Relaxed structures: Pm-3m LaSn3(110) on Pm-3m NbRh3(110)

2 cells of LaSn3(110) on 3 of NbRh3(110), with [1-10] along [1-11]; the film is strained by −1.1% and −1.1% in the plane and +1.3% along its normal. The learned potential PET-MAD placed the film on the substrate, for up to three pairs of terminations. DFT then relaxed up to 6 Å on each side of the interface, with the rest of the substrate held and the rest of the film rigid, and the same atoms of each slab alone.

The interface (8 La, 15 Nb, 45 Rh and 24 Sn atoms), relaxed in r2SCAN+rVV10:
92
Lattice="3.8597 5.4584 0 -7.7194 5.4584 0 0 0 40.32" pbc="T T F"
Rh -5.784 4.482 7.072
Rh -1.924 4.482 7.072
Rh 1.936 4.482 7.072
Nb 0 0.073 8.3
Rh -3.859 2.753 8.311
Rh 0 2.753 8.311
Nb -3.86 5.532 8.3
Nb 0 5.532 8.3
Rh -3.86 8.212 8.311
Rh -1.931 1.392 9.62
Rh -5.789 4.101 9.632
Rh -1.929 4.101 9.632
Rh 1.931 4.101 9.632
Rh -5.79 6.851 9.62
Rh -1.931 6.851 9.62
Rh 0 0.003 10.981
Nb -3.861 2.731 10.95
Nb -0.001 2.731 10.95
Rh -3.86 5.462 10.981
Rh 0 5.462 10.981
Nb -3.861 8.189 10.95
Rh -1.93 4.09 12.339
Rh 1.929 4.09 12.339
Rh -5.789 6.815 12.347
Rh -1.93 6.815 12.347
Rh 1.93 6.815 12.347
Rh -1.93 9.548 12.339
Nb 0 0 13.691
Rh -3.86 2.729 13.691
Rh 0 2.729 13.691
Nb -3.86 5.458 13.691
Nb 0 5.458 13.691
Rh -3.86 8.188 13.691
Rh -1.931 1.372 15.062
Rh -5.791 4.103 15.055
Rh -1.924 4.104 15.062
Rh 1.92 4.105 15.061
Rh -5.797 6.833 15.05
Rh -1.92 6.832 15.054
Rh -0.012 0.019 16.412
Nb -3.846 2.736 16.43
Nb -0.009 2.742 16.432
Rh -3.855 5.48 16.404
Rh 0.007 5.476 16.449
Nb -3.862 8.191 16.401
Rh -1.922 1.391 17.814
Rh -5.79 4.095 17.768
Rh -1.925 4.109 17.839
Rh 1.919 4.121 17.822
Rh -1.916 6.836 17.754
Rh -5.804 6.858 17.754
Nb -3.908 5.419 19.018
Nb -7.69 5.449 19.055
Nb 0.007 5.429 19.072
Rh -3.864 8.215 19.087
Rh -3.853 2.739 19.197
Rh 0.009 2.76 19.259
Rh -5.818 4.42 20.523
Rh 2.108 4.332 20.552
Rh -2.079 4.441 20.555
Sn -5.671 7.062 20.61
Sn -1.998 7.198 20.571
Sn -1.966 1.617 20.703
Sn -0.049 3.896 22.017
La -3.96 3.307 22.964
La 0.133 0.547 23.103
Sn -1.951 5.9 23.121
Sn -5.18 8.607 23.071
Sn 0.982 5.963 24.684
Sn -4.733 5.975 24.843
Sn -0.984 3.16 24.918
Sn -2.729 8.818 24.962
Sn 0.081 0.529 26.501
Sn -3.779 3.259 26.501
La 2.011 3.259 26.501
La -1.849 5.988 26.501
Sn -0.884 3.259 28.213
Sn -4.744 5.988 28.213
Sn 1.046 5.988 28.213
Sn -2.814 8.717 28.213
La 0.078 0.528 29.798
La -3.782 3.257 29.798
Sn 2.009 3.254 29.803
Sn -1.85 5.983 29.803
Sn 1.143 6.126 31.739
Sn -2.717 8.855 31.739
Sn -0.989 3.108 31.752
Sn -4.848 5.838 31.752
La 2.008 3.258 32.982
La -1.852 5.987 32.982
Sn 0.08 0.527 33.354
Sn -3.779 3.256 33.354

The strained slab of Pm-3m LaSn3(110) alone (8 La and 24 Sn atoms), relaxed in r2SCAN+rVV10:
32
Lattice="3.8597 5.4584 0 -7.7194 5.4584 0 0 0 25.6" pbc="T T F"
Sn -0.747 3.439 6.94
Sn 0.921 5.797 6.944
Sn -4.606 6.168 6.941
Sn -2.939 8.527 6.944
Sn 2.016 3.253 8.351
Sn -1.842 5.982 8.352
La 0.087 0.524 8.491
La -3.772 3.253 8.491
Sn -0.895 3.228 10.157
Sn -4.755 5.957 10.157
Sn 1.071 6.008 10.159
Sn -2.789 8.737 10.16
Sn 0.088 0.522 11.822
Sn -3.771 3.251 11.822
La 2.018 3.251 11.822
La -1.842 5.98 11.822
Sn -0.877 3.251 13.534
Sn -4.737 5.98 13.534
Sn 1.053 5.98 13.534
Sn -2.807 8.71 13.534
La 0.085 0.521 15.119
La -3.775 3.25 15.119
Sn 2.017 3.247 15.124
Sn -1.843 5.976 15.124
Sn -0.982 3.101 17.073
Sn -4.841 5.83 17.073
Sn 1.15 6.119 17.06
Sn -2.71 8.848 17.06
La 2.015 3.25 18.303
La -1.844 5.979 18.303
Sn 0.088 0.52 18.675
Sn -3.772 3.249 18.675

The interface (8 La, 15 Nb, 45 Rh and 24 Sn atoms), relaxed in r2SCAN+rVV10:
92
Lattice="3.8597 5.4584 0 -7.7194 5.4584 0 0 0 40.32" pbc="T T F"
Rh -5.784 4.482 6.622
Rh -1.924 4.482 6.622
Rh 1.936 4.482 6.622
Nb 0 0.073 7.85
Rh -3.859 2.753 7.861
Rh 0 2.753 7.861
Nb -3.86 5.532 7.85
Nb 0 5.532 7.85
Rh -3.86 8.212 7.861
Rh -1.931 1.392 9.17
Rh -5.789 4.101 9.182
Rh -1.929 4.101 9.182
Rh 1.931 4.101 9.182
Rh -5.79 6.851 9.17
Rh -1.931 6.851 9.17
Rh 0 0.003 10.531
Nb -3.861 2.731 10.5
Nb -0.001 2.731 10.5
Rh -3.86 5.462 10.531
Rh 0 5.462 10.531
Nb -3.861 8.189 10.5
Rh -1.93 4.09 11.889
Rh 1.929 4.09 11.889
Rh -5.789 6.815 11.896
Rh -1.93 6.815 11.896
Rh 1.93 6.815 11.896
Rh -1.93 9.548 11.889
Nb 0 0 13.241
Rh -3.86 2.729 13.241
Rh 0 2.729 13.241
Nb -3.86 5.458 13.241
Nb 0 5.458 13.241
Rh -3.86 8.188 13.241
Rh -1.925 1.371 14.607
Rh -5.795 4.104 14.602
Rh -1.929 4.106 14.607
Rh 1.933 4.102 14.615
Rh -5.796 6.829 14.603
Rh -1.929 6.832 14.601
Rh -0.004 0.015 15.978
Nb -3.855 2.736 15.964
Nb -0.001 2.741 15.976
Rh -3.866 5.486 15.953
Rh 0.009 5.476 15.972
Nb -3.862 8.192 15.986
Rh -1.921 1.386 17.331
Rh -5.791 4.103 17.333
Rh -1.929 4.11 17.327
Rh -5.803 6.849 17.327
Rh -1.912 6.847 17.298
Rh 1.923 4.107 17.381
Nb 0.011 5.41 18.627
Nb -3.87 5.457 18.596
Nb -3.879 10.88 18.62
Rh -3.838 2.752 18.665
Rh -0.045 2.766 18.747
Rh -3.837 8.2 18.705
Rh -5.73 4.42 20.024
Rh -2.007 4.403 20.06
Sn -5.859 7.141 20.135
Sn -1.828 7.119 20.142
Rh 2.008 4.384 20.179
Sn -2.002 1.642 20.278
La -0.183 3.861 22.12
La -3.881 6.356 22.468
Sn -1.942 9.145 22.504
Sn 2.952 4.555 22.771
Sn -0.922 6.499 23.924
Sn -6.726 6.623 24.033
Sn -2.896 3.677 24.088
Sn -0.055 3.614 25.577
La 1.848 6.322 25.649
Sn -3.886 6.331 25.687
La -2.027 9.086 25.728
Sn -2.967 3.63 27.336
Sn -6.827 6.359 27.336
Sn -1.038 6.359 27.336
Sn -4.897 9.089 27.336
La -0.094 3.606 28.957
La -3.954 6.335 28.957
Sn 1.854 6.357 28.997
Sn -2.005 9.086 28.997
Sn -0.99 6.428 30.567
Sn -4.85 9.157 30.567
Sn -2.81 3.853 30.839
Sn -6.67 6.582 30.839
La 1.877 6.389 32.256
La -1.983 9.118 32.256
Sn -0.024 3.711 32.788
Sn -3.883 6.44 32.788
Sn -2.872 3.779 33.819
Sn -6.731 6.508 33.819

The strained slab of Pm-3m LaSn3(110) alone (8 La and 24 Sn atoms), relaxed in r2SCAN+rVV10:
32
Lattice="3.8597 5.4584 0 -7.7194 5.4584 0 0 0 26.88" pbc="T T F"
Sn -0.886 6.601 6.927
Sn -4.746 9.33 6.927
Sn 1.937 6.498 7.829
Sn -1.923 9.227 7.829
La -0.06 3.678 8.468
La -3.92 6.407 8.468
Sn -0.94 6.529 9.942
Sn -4.8 9.258 9.942
Sn -2.927 3.717 10.171
Sn -6.787 6.446 10.171
Sn -0.091 3.635 11.729
Sn -3.951 6.364 11.729
La 1.821 6.339 11.757
La -2.039 9.068 11.757
Sn -2.971 3.656 13.448
Sn -6.831 6.385 13.448
Sn -1.041 6.385 13.448
Sn -4.901 9.114 13.448
La -0.098 3.631 15.069
La -3.957 6.36 15.069
Sn 1.851 6.382 15.108
Sn -2.009 9.111 15.108
Sn -0.994 6.453 16.678
Sn -4.853 9.183 16.678
Sn -2.814 3.878 16.95
Sn -6.674 6.608 16.95
La 1.873 6.414 18.368
La -1.987 9.143 18.368
Sn -0.027 3.736 18.9
Sn -3.887 6.465 18.9
Sn -2.875 3.804 19.931
Sn -6.735 6.533 19.931

The interface (8 La, 15 Nb, 45 Rh and 24 Sn atoms), relaxed in r2SCAN+rVV10:
92
Lattice="3.8597 5.4584 0 -7.7194 5.4584 0 0 0 40.32" pbc="T T F"
Nb 0 2.726 7.343
Rh -3.861 5.45 7.262
Rh -0.002 5.451 7.262
Nb -3.86 8.185 7.343
Nb 0 8.185 7.343
Rh -3.861 10.909 7.262
Rh -1.93 1.375 8.441
Rh -1.931 4.073 8.44
Rh 1.928 4.073 8.44
Rh -5.789 6.834 8.441
Rh -1.93 6.834 8.441
Rh -1.931 9.531 8.44
Nb -0.001 0 9.869
Rh -0.001 2.725 9.86
Nb -3.861 5.458 9.869
Nb -0.001 5.458 9.869
Rh -3.86 8.183 9.86
Rh -0.001 8.183 9.86
Rh -1.93 4.092 11.235
Rh 1.93 4.092 11.235
Rh -5.79 6.82 11.233
Rh -1.93 6.82 11.233
Rh 1.93 6.82 11.233
Rh -1.93 9.551 11.235
Rh 0 0 12.599
Nb -3.86 2.729 12.599
Nb 0 2.729 12.599
Rh -3.86 5.458 12.599
Rh 0 5.458 12.599
Nb -3.86 8.188 12.599
Rh -1.93 1.365 13.964
Rh -5.79 4.094 13.964
Rh -1.93 4.094 13.964
Rh 1.93 4.094 13.964
Rh -5.79 6.823 13.964
Rh -1.93 6.823 13.964
Rh -0.001 2.736 15.297
Nb -3.851 5.447 15.325
Nb -7.714 5.46 15.325
Nb -0.009 5.471 15.326
Rh -3.857 8.188 15.31
Rh -3.861 2.736 15.359
Rh 1.924 4.106 16.649
Rh -1.927 1.387 16.668
Rh -1.923 4.103 16.71
Rh -5.776 6.81 16.668
Rh -1.938 6.831 16.702
Rh -1.929 9.532 16.709
Nb 0.038 2.719 17.94
Rh -3.873 5.445 18.003
Rh 0.026 5.519 17.993
Rh 3.851 5.455 17.965
Nb -3.896 8.171 17.988
Nb -3.852 2.755 18.138
Rh -1.841 1.429 19.38
Rh 1.947 4.1 19.365
Rh -5.845 6.775 19.414
Rh -2.033 6.838 19.427
Rh -1.701 4.119 19.458
Rh -2.076 9.536 19.485
Sn -3.748 5.016 20.688
Sn 0.104 5.862 20.786
Sn 0.196 2.86 20.933
Sn 3.631 5.444 20.869
Sn -4.214 8 21.084
Sn -1.461 8.135 21.753
La -2.179 2.997 22.963
La -5.83 5.928 23.088
Sn 2.702 5.686 24.408
Sn 0.78 3.127 24.621
Sn -2.967 5.794 24.627
Sn -1.112 8.588 24.724
Sn -2.042 3.132 26.298
Sn -5.902 5.861 26.298
La -0.112 5.861 26.298
La -3.972 8.59 26.298
Sn 0.853 3.132 28.01
Sn -3.007 5.861 28.01
Sn 2.783 5.861 28.01
Sn -1.077 8.59 28.01
La -2.045 3.131 29.594
La -5.905 5.86 29.594
Sn -0.114 5.857 29.6
Sn -3.973 8.586 29.6
Sn 0.748 2.982 31.549
Sn -3.112 5.711 31.549
Sn 2.879 6 31.536
Sn -0.98 8.729 31.536
La -0.115 5.86 32.778
La -3.974 8.589 32.778
Sn -2.042 3.13 33.151
Sn -5.902 5.859 33.151
